Relaxed structures: amorphous Ge29S40Te31

A learned potential made each cell by melting and quenching, and DFT then relaxed it at 0 K.

A cell of the glass, with its volume free (Ge29S40Te31), relaxed in r2SCAN+rVV10:
100
Lattice="14.4402 0 0 0 14.4402 0 0 0 14.4402" pbc="T T T"
Te 2.396 11.272 0.196
S 13.767 12.953 0.5
S 13.54 9.444 0.741
Te 6.325 7.338 0.833
Te 5.84 13.1 0.978
Ge 7.295 4.907 1.056
Ge 11.774 12.228 1.082
Te 1.725 3.609 1.317
S 10.076 8.161 1.282
S 13.153 5.961 1.36
S 10.506 13.998 1.681
S 5.709 3.486 1.835
Te 9.644 4.174 1.939
S 1.978 7.729 1.906
Ge 11.109 6.352 2.073
Te 14.218 1.748 2.586
Ge 14.161 7.751 2.609
Te 3.802 13.642 2.768
Ge 3.167 11.027 2.892
S 5.292 10.263 3.041
S 11.613 11.118 3.038
Ge 5.729 8.061 3.248
Ge 10.48 12.923 3.623
Te 12.043 2.927 3.94
Ge 5.887 3.124 4.037
Te 7.537 1.165 4.111
S 4.151 6.683 4.084
S 8.384 12.415 4.179
S 3.665 2.756 4.286
S 11.43 6.869 4.274
S 7.754 8.185 4.285
S 0.54 5.699 4.377
Te 0.891 0.076 4.492
S 2.233 10.245 4.737
Ge 14.346 10.634 4.711
Ge 12.868 5.196 4.847
S 11.446 14.277 5.094
S 6.931 4.765 5.195
Ge 2.938 1.169 5.737
Ge 5.231 6.033 5.919
Te 9.999 4.805 6.107
Te 4.138 13.374 6.246
Ge 7.441 8.763 6.435
Ge 8.662 12.145 6.369
Te 1.286 6.633 6.589
Te 13.765 8.667 6.61
S 14.171 12.092 6.638
Ge 7.778 1.311 6.686
Ge 12.11 12.885 6.729
S 10.648 11.174 6.773
S 6.896 10.891 6.899
S 12.273 5.099 7.011
S 5.584 7.803 7.198
S 5.688 1.889 7.29
S 3.903 4.868 7.277
S 1.874 2.088 7.478
S 8.331 13.856 7.765
Te 9.457 8.121 7.922
Te 9.426 2.874 8.023
S 12.096 14.404 8.356
Ge 5.429 3.719 8.558
Te 4.061 13.471 9.073
Te 0.078 9.402 9.231
Ge 2.74 1.227 9.338
Te 7.449 5.125 9.321
Te 2.175 7.583 9.466
Te 0.773 5.203 9.745
Ge 8.512 9.284 10.126
Te 5.907 9.455 10.081
S 12.056 11.09 10.075
Ge 12.582 13.184 10.175
S 13.577 2.327 10.364
S 7.584 1.309 10.566
Te 4.132 2.963 10.678
Te 9.361 11.689 10.659
S 0.31 13.166 10.726
Ge 0.818 0.89 10.836
Te 5.733 6.844 10.938
S 10.478 3.393 11.531
S 7.074 12.177 11.775
Ge 12.046 1.838 11.934
Te 8.935 7.363 11.892
S 11.389 14.161 11.861
Te 11.664 7.715 12.041
Ge 8.58 2.442 12.234
Ge 7.124 14.311 12.24
Ge 1.001 5.134 12.309
S 1.574 1.364 12.895
Te 6.976 4.353 12.947
S 0.34 7.153 13.023
Te 3.704 9.353 13.198
Te 4.784 0.183 13.325
Ge 0.334 3.113 13.591
Te 3.332 5.105 13.649
Ge 14.266 11.103 13.578
S 8.651 0.769 13.696
S 10.764 11.107 13.869
S 12.693 2.434 14.011
Ge 2.225 7.441 14.201
Ge 11.55 9.033 14.262

A cell of the glass, with its volume free (Ge29S40Te31), relaxed in r2SCAN+rVV10:
100
Lattice="14.6746 0 0 0 14.6746 0 0 0 14.6746" pbc="T T T"
S 1.912 7.087 0.091
S 2.542 12.876 0.177
S 12.735 0.941 0.476
S 13.497 9.816 0.557
Ge 12.811 13.413 0.557
Te 9.725 4.317 0.7
Ge 9.519 8.306 0.803
S 10.754 12.587 0.878
S 8.124 10.026 1.034
Ge 3.418 11.004 0.993
Ge 2.237 5.166 1.183
Te 4.7 4.286 1.567
Ge 11.844 8.781 1.618
Ge 1.457 13.576 2.015
S 1.609 1.133 2.058
S 9.552 1.268 2.126
S 1.958 9.818 2.185
S 5.19 11.673 2.179
S 14.112 12.724 2.246
Te 5.233 7.586 2.303
Te 12.968 6.596 2.367
Ge 11.792 1.338 2.524
Te 9.007 6.33 2.56
Ge 10.032 13.805 2.605
Ge 8.692 10.634 3.097
S 8.187 12.82 3.304
Te 13.368 3.113 3.364
Ge 5.279 9.887 3.521
Te 1.466 5.357 3.67
Te 11.084 10.064 3.819
S 2.31 13.041 4.025
S 11.692 14.286 3.998
Ge 3.888 4.502 4.129
Ge 2.091 10.799 4.185
Ge 11.192 6.606 4.383
S 7.265 9.738 4.586
S 4.661 2.504 4.827
S 0.187 9.927 4.992
Te 11.489 4.027 5.176
S 3.898 10.117 5.3
S 4.512 6.121 5.555
Te 6.371 13.854 5.835
Te 7.715 3.992 6.197
Te 1.136 2.056 6.583
Ge 3.707 2.14 6.824
Te 9.196 7.814 7.035
S 12.938 7.104 7.191
Ge 0.006 10.42 7.19
Ge 5.588 5.121 7.263
Te 4.245 14.361 7.425
Te 1.141 12.71 7.496
Te 8.499 13.578 7.538
S 1.448 5.635 7.793
Te 12.2 10.908 7.787
Te 9.516 5.129 7.871
Te 8.213 10.839 7.882
Ge 11.454 8.48 8.148
S 4.241 3.683 8.361
Ge 0.643 3.663 8.535
S 13.073 3.737 8.471
Ge -0.001 7.116 8.59
S 1.134 9.035 8.557
Te 5.911 7.188 8.897
Te 10.085 1.61 9.715
Te 4.027 10.931 10.02
S 13.921 0.565 10.067
Ge 12.521 2.336 10.105
Te 1.753 12.448 10.159
S 10.91 8.012 10.275
Te 6.499 0.945 10.355
S 1.696 3.242 10.501
S 14.285 6.383 10.644
Te 7.9 10.405 10.623
Te 6.694 3.704 10.657
Te 3.864 6.666 10.688
Ge 10.19 11.885 11.312
Te 6.018 12.499 11.306
S 10.289 4.962 11.41
Ge 12.793 7.813 11.482
Ge 0.236 1.913 11.559
Ge 8.994 3.146 11.61
Te 4.132 0.395 11.668
S 13.955 9.701 11.675
S 13.092 3.086 12.142
Ge 10.558 0.294 12.469
S 8.909 13.416 12.52
Te 5.249 6.121 13.022
S 1.103 0.556 13.098
S 10.598 10.33 13.067
S 13.422 12.761 13.182
Ge 12.737 10.629 13.304
Ge 10.37 5.908 13.414
S 9.174 2.009 13.473
S 12.415 6.861 13.499
S 8.822 7.517 13.507
S 3.931 9.867 13.822
Te 4.656 1.771 14.113
S 1.086 3.798 14.493
Ge 2.121 1.834 14.658
Ge 4.055 7.792 14.657

A cell of the glass, with its volume free (Ge29S40Te31), relaxed in r2SCAN+rVV10:
100
Lattice="14.6401 0 0 0 14.6401 0 0 0 14.6401" pbc="T T T"
Ge 4.673 13.113 0.069
Te 7.028 8.105 0.241
Ge 14.243 11.038 0.346
S 9.044 2.072 0.435
S 13.789 5.792 0.579
S 6.5 14.149 0.776
S 0.051 9.001 1.128
Ge 7.554 12.258 1.347
S 11.638 14.335 1.291
Ge 9.657 3.982 1.472
S 2.982 13.167 1.542
Ge 13.883 14.358 1.54
Te 1.531 2.899 1.705
Te 4.901 7.33 1.791
S 7.738 4.881 2.086
S 14.409 12.287 2.215
S 6.277 10.992 2.692
S 9.159 12.663 2.838
Te 3.688 3.577 3.173
Te 11.375 3.514 3.318
Te 0.043 1.294 3.424
Te 11.198 10.111 3.568
Ge 8.245 5.484 4.218
Ge 7.551 11.977 4.299
Te 2.655 5.823 4.419
Te 10.775 5.911 4.618
Te 7.135 7.756 4.586
S 6.637 14.084 4.618
Te 13.675 9.647 4.671
Te 7.196 3.274 5.079
Ge 9.588 8.712 5.379
Te 9.593 0.006 5.568
Te 14.005 7.103 5.57
S 3.582 0.622 5.82
S 4.413 11.719 6.186
S 0.661 13.03 6.203
Ge 5.215 13.785 6.3
Te 12.244 0.262 6.525
Te 8.217 10.769 6.515
Te 3.435 4.842 6.934
Ge 2.045 14.467 7.226
Ge 8.175 3.083 7.44
Te 11.734 11.449 7.415
S 10.374 3.601 7.646
Ge 8.192 0.626 7.684
S 0.792 1.624 7.729
Te 5.701 8.545 7.856
Ge 14.342 11.888 7.933
Te 1.314 9.86 8.226
Ge 3.389 11.512 8.21
S 6.307 14.214 8.247
Te 13.644 7.42 8.322
Ge 11.342 1.751 8.383
Te 9.246 8.068 8.523
S 7.041 4.613 8.579
Te 3.463 6.951 8.591
Ge 11.617 9.039 8.554
S 3.147 13.637 8.981
S 9.757 0.275 9.372
Ge 14.547 0.961 9.67
S 0.895 4.94 9.892
Te 4.929 10.227 9.892
S 12.754 2.292 9.992
S 4.113 3.427 10.319
Ge 11.174 12.05 10.283
Te 14.405 13.104 10.262
S 8.9 11.518 10.404
S 11.886 9.705 10.697
Ge 7.493 4.352 10.756
Ge 9.408 9.338 11.062
Ge 2.06 3.517 11.189
S 9.526 3.465 11.244
S 1.296 1.421 11.341
Ge 9.071 1.315 11.429
S 7.494 6.447 11.477
Te 6.635 0.601 11.788
Ge 5.735 3.052 11.841
S 12.561 5.223 11.838
Ge 0.124 5.662 11.878
S 0.248 7.856 12.296
S 4.119 7.142 12.404
S 10.643 0.171 12.546
Te 6.808 11.373 12.501
S 3.59 14.162 13.02
S 1.53 4.462 13.149
Ge 6.059 6.389 13.221
S 1.173 11.486 13.447
Te 11.908 11.229 13.908
Ge 12.244 4.757 13.98
S 5.026 10.993 14.146
S 0.152 0.205 14.202
Te 5.47 4.005 14.195
Ge 13.635 7.791 14.215
Te 11.17 8.576 14.223
S 8.573 11.375 14.224
Ge 1.871 13.433 14.266
S 12.782 2.638 14.42
S 10.193 5.418 14.428
Ge 11.013 1.279 14.477
Te 2.981 7.815 14.472

A cell of the glass, with its volume free (Ge29S40Te31), relaxed in r2SCAN+rVV10:
100
Lattice="14.5248 0 0 0 14.5248 0 0 0 14.5248" pbc="T T T"
Ge 9.811 0.819 0.206
Ge 10.641 7.058 0.418
S 11.382 5.06 1.046
Ge 4.932 11.595 1.236
S 10.271 13.387 1.208
Te 0.76 4.056 1.43
Te 2.313 11.382 1.364
Te 8.911 2.426 1.994
S 13.954 7.623 1.989
S 13.06 10.88 2.023
Te 6.637 5.525 2.088
Te 5.932 9.344 2.13
Ge 13.25 5.498 2.243
S 10.228 8.316 2.195
S 13.737 14.1 2.183
S 5.791 13.365 2.329
Ge 12.305 8.904 2.731
Ge 11.562 14.212 2.838
Te 2.574 0.626 3.366
Te 11.194 2.132 3.564
Ge 2.373 12.551 3.639
Te 5.473 3.658 3.805
Te 2.444 6.701 3.827
Te 7.673 10.411 3.959
Ge 12.886 11.366 4.187
Ge 5.983 12.324 4.294
S 11.307 12.877 4.613
S 9.023 5.269 4.742
Te 0.557 3.577 4.842
Te 12.888 5.194 4.789
S 12.083 9.387 4.883
S 3.952 11.585 4.928
Ge 4.415 5.681 5.159
Ge 8.025 3.256 5.447
S 5.96 7.285 5.414
Te 0.577 11.911 5.397
Te 13.962 1.083 5.459
Te 3.61 1.516 5.771
S 6.81 13.703 5.867
Te 1.897 8.333 5.975
Ge 7.706 6.157 6.29
S 3.574 4.863 7.086
S 7.126 4.324 7.347
S 8.605 7.813 7.523
S 5.549 10.586 7.475
Te 10.268 0.49 7.58
Ge 1.923 6.318 7.622
S 9.196 11.246 7.575
Ge 5.779 12.777 7.623
Te 3.281 13.803 7.675
S 12.785 8.531 7.831
S 12.895 12.049 7.835
Te 12.686 1.648 7.871
S 14.509 5.134 7.877
Ge 10.783 12.584 8.439
S 11.195 5.365 8.488
S 1.371 10.149 8.573
Ge 13.078 6.555 8.823
S 1.577 2.181 8.879
Ge 13.707 10.239 8.937
Ge 9.564 6.733 9.211
Te 4.727 7.461 9.274
S 6.803 13.371 9.5
Ge 3.517 1.228 9.554
Ge 4.779 10.047 9.587
Ge 8.262 11.594 9.604
S 2.433 6.861 9.738
Ge 2.688 11.624 9.845
Te 5.311 2.894 10.072
S 7.946 5.683 10.392
S 10.38 8.314 10.563
S 10.13 12.336 10.592
S 14.261 13.826 10.579
Te 7.099 9.569 10.724
S 13.735 6.701 10.954
S 13.049 10.338 11.033
Te 0.861 2.971 11.051
S 3.273 0.01 11.422
Ge 1.154 0.489 11.846
Ge 11.723 7.044 11.823
Ge 14.356 11.967 11.825
Ge 3.474 4.151 11.856
S 1.93 11.252 12.015
S 10.979 4.953 12.138
Ge 8.823 5.408 12.437
Te 5.108 6.593 12.828
Te 7.942 0.449 12.983
S 7.657 3.669 13.175
Te 7.908 12.228 13.201
Te 5.193 12.063 13.255
Te 0.927 5.609 13.648
Te 12.075 1.649 13.662
S 12.063 8.214 13.66
S 13.142 12.184 13.666
S 8.615 7.07 13.942
S 1.148 0.27 14.048
Te 4.053 2.772 14.199
Ge 5.862 4.565 14.343
Te 2.975 7.361 14.359
Ge 13.541 14.238 14.479

A cell of the glass, with its volume free (Ge29S40Te31), relaxed in r2SCAN+rVV10:
100
Lattice="14.4979 0 0 0 14.4979 0 0 0 14.4979" pbc="T T T"
Ge 4.978 0.323 0.204
Ge 2.111 4.958 0.533
S 0.271 6.19 0.84
S 7.839 9.937 0.823
S 5.754 3.823 0.888
Ge 9.82 8.809 0.861
S 3.588 6.571 1.131
Ge 1.752 7.841 1.239
Ge 9.311 1.149 1.536
S 9.29 6.731 1.504
S 11.073 2.561 1.677
Ge 7.931 11.987 1.694
S 2.353 3.13 1.805
S 11.417 9.97 1.914
S 3.556 11.801 1.943
Te 10.22 13.181 1.885
Ge 0.254 2.227 1.988
Te 14.294 14.148 1.98
S 4.602 0.568 2.371
Ge 5.796 2.453 2.698
S 1.288 9.068 3.058
S 6.665 5.976 3.537
S 5.008 8.829 3.485
Ge 4.94 11.04 3.507
Te 12.41 6.608 3.586
Te 8.077 1.842 3.722
Ge 8.753 6.76 3.691
S 6.904 12.104 3.667
Ge 11.221 8.892 3.905
Te 13.947 3.396 4.166
S 8.982 8.895 4.323
S 4.669 3.347 4.421
Ge 2.974 8.511 4.455
Te 13.404 13.691 4.575
Te 11.637 1.877 4.657
Te 2.34 6.146 5.112
Te 10.418 5.452 5.184
S 3.687 11.873 5.175
Ge 6.078 4.845 5.37
Te 14.428 11.147 5.363
Te 12.009 10.107 6.036
Te 2.401 0.275 6.179
Te 10.073 12.857 6.438
Te 3.221 9.986 6.585
Ge 3.004 3.077 6.917
Te 8.043 4.055 6.888
Te 4.376 5.991 7.014
Te 8.816 0.722 7.256
Te 11.347 2.165 7.366
Te 6.349 13.339 7.395
Te 7.918 9.438 7.635
Ge 4.368 0.302 8.001
Te 0.644 1.495 7.965
Te 13.076 5.739 7.955
S 4.747 2.499 8.246
Ge 9.332 11.473 8.558
S 0.623 12.315 8.743
S 0.329 9.02 8.78
Te 7.055 5.747 8.977
S 11.213 10.498 9.348
S 2.032 5.563 9.53
Ge 0.167 6.894 9.548
S 12.093 13.985 9.751
Ge 1.352 14.194 9.752
Te 6.382 9.096 9.895
Te 10.873 6.691 9.992
S 3.565 14.079 9.973
Te 13.275 3.27 10.242
Ge 0.608 10.685 10.275
Te 8.205 12.98 10.382
S 9.242 2.986 10.556
Ge 11.847 12.017 10.853
Ge 7.41 4.233 11.114
Ge 11.005 4.319 11.06
S 2.683 10.795 11.14
Ge 12.918 0.887 11.289
S 8.076 9.402 11.54
S 5.711 2.805 11.68
Ge 1.999 6.001 11.704
S 0.547 0.214 11.764
S 14.474 6.948 11.803
S 13.603 11.051 11.898
S 3.767 7.326 12.032
Ge 9.207 7.478 11.956
Te 9.885 12.22 12.492
Ge 3.008 9.269 12.736
S 2.403 4.196 12.935
Te 7.533 5.823 13.118
S 11.702 0.659 13.171
S 11.202 4.552 13.279
S 10.731 8.394 13.386
Te 3.159 13.549 13.367
Te 8.568 1.407 13.569
S 5.025 9.802 13.575
Ge 6.197 2.291 13.812
Ge 11.985 2.646 14.145
S 1.364 9.444 14.181
S 14.158 2.964 14.451
Ge 4.574 11.74 14.489
S 6.544 12.961 14.477

A cell of the glass, with its volume free (Ge29S40Te31), relaxed in r2SCAN+rVV10:
100
Lattice="14.578 0 0 0 14.578 0 0 0 14.578" pbc="T T T"
S 0.066 7.119 0.115
Ge 3.722 5.41 0.21
S 4.543 13.062 0.291
S 5.809 4.611 0.54
S 6.985 1.082 1.011
Ge 5.248 2.492 0.967
S 9.592 7.604 1.144
Ge 7.341 7.915 1.155
S 3.502 7.379 1.26
Te 6.597 10.424 1.293
S 2.167 4.297 1.396
Ge 1.488 6.433 1.65
Ge 0.973 11.678 1.593
S 10.594 4.186 1.741
Te 0.988 14.271 2.062
Te 13.748 10.034 2.365
S 2.961 11.073 2.356
Ge 10.084 6.114 2.721
S 11.398 1.022 3.072
S 4.614 2.241 3.109
Ge 6.449 0.959 3.212
Te 8.8 12.865 3.224
S 13.767 3.72 3.346
Ge 11.594 3.196 3.472
Ge 6.882 7.171 3.499
S 11.938 7.158 3.491
Ge 3.074 13.114 3.497
S 0.953 6.852 3.779
S 8.368 5.604 4.043
Ge 13.604 5.8 4.128
Te 6.151 13.124 4.085
Ge 9.637 0.444 4.384
S 8.02 1.986 4.447
S 12.108 12.432 4.382
Ge 0.024 0.067 4.686
Ge 13.915 11.095 4.729
Te 7.652 9.336 4.787
Te 4.748 6.497 4.858
S 1.869 1.549 4.959
S 10.687 3.847 5.4
Te 1.444 12.373 5.641
S 13.663 5.796 6.367
Ge 5.862 8.303 6.381
S 13.463 9.641 6.361
Ge 11.324 12.847 6.42
S 10.28 0.245 6.519
S 4.277 9.857 6.811
S 13.404 1.992 6.908
Ge 1.053 2.299 6.878
Ge 12.407 4.015 6.851
S 9.974 11.135 6.888
Te 3.978 14.363 6.934
Te 10.25 7.492 7.168
Te 2.59 8.198 7.225
Te 1.894 4.663 7.487
Te 4.498 3.879 7.552
S 8.008 4.207 7.637
S 12.985 13.061 7.894
Ge 13.682 10.928 8.223
Ge 8.315 6.346 8.318
S 6.389 7.56 8.42
Te 1.888 0.573 8.685
S 7.564 1.165 8.819
S 11.845 4.351 8.921
Te 5.133 12.849 8.906
Ge 10.365 10.941 9.075
Ge 11.236 6.652 9.577
S 12.265 9.864 9.569
Te 1.279 11.157 9.556
Ge 8.125 3.217 9.658
Te 3.112 7.51 9.815
Ge 5.872 0.503 10.036
Te 4.221 2.699 10.115
S 8.89 9.608 10.065
S 9.002 6.149 10.399
Te 9.913 13.12 10.419
Te 10.457 2.775 10.902
Te 0.806 8.633 10.897
Te 13.32 0.241 11.134
Te 6.308 4.198 11.227
Ge 8.698 11.194 11.644
S 6.492 11.469 11.901
S 3.067 13.626 11.906
S 6.536 0.378 12.198
Te 0.598 1.804 12.405
S 3.06 5.548 12.681
Ge 0.775 6.148 12.654
S 3.664 9.94 13.019
Ge 4.592 0.013 13.23
Te 6.676 7.491 13.223
Te 12.313 11.144 13.156
Te 13.841 3.988 13.325
Ge 5.869 9.939 13.41
Te 9.764 2.335 13.491
Ge 3.082 12.021 13.501
Te 12.465 13.935 13.689
S 0.917 11.685 13.929
S 3.709 1.917 14.022
Te 9.797 10.673 13.991
Te 9.71 14.189 13.984
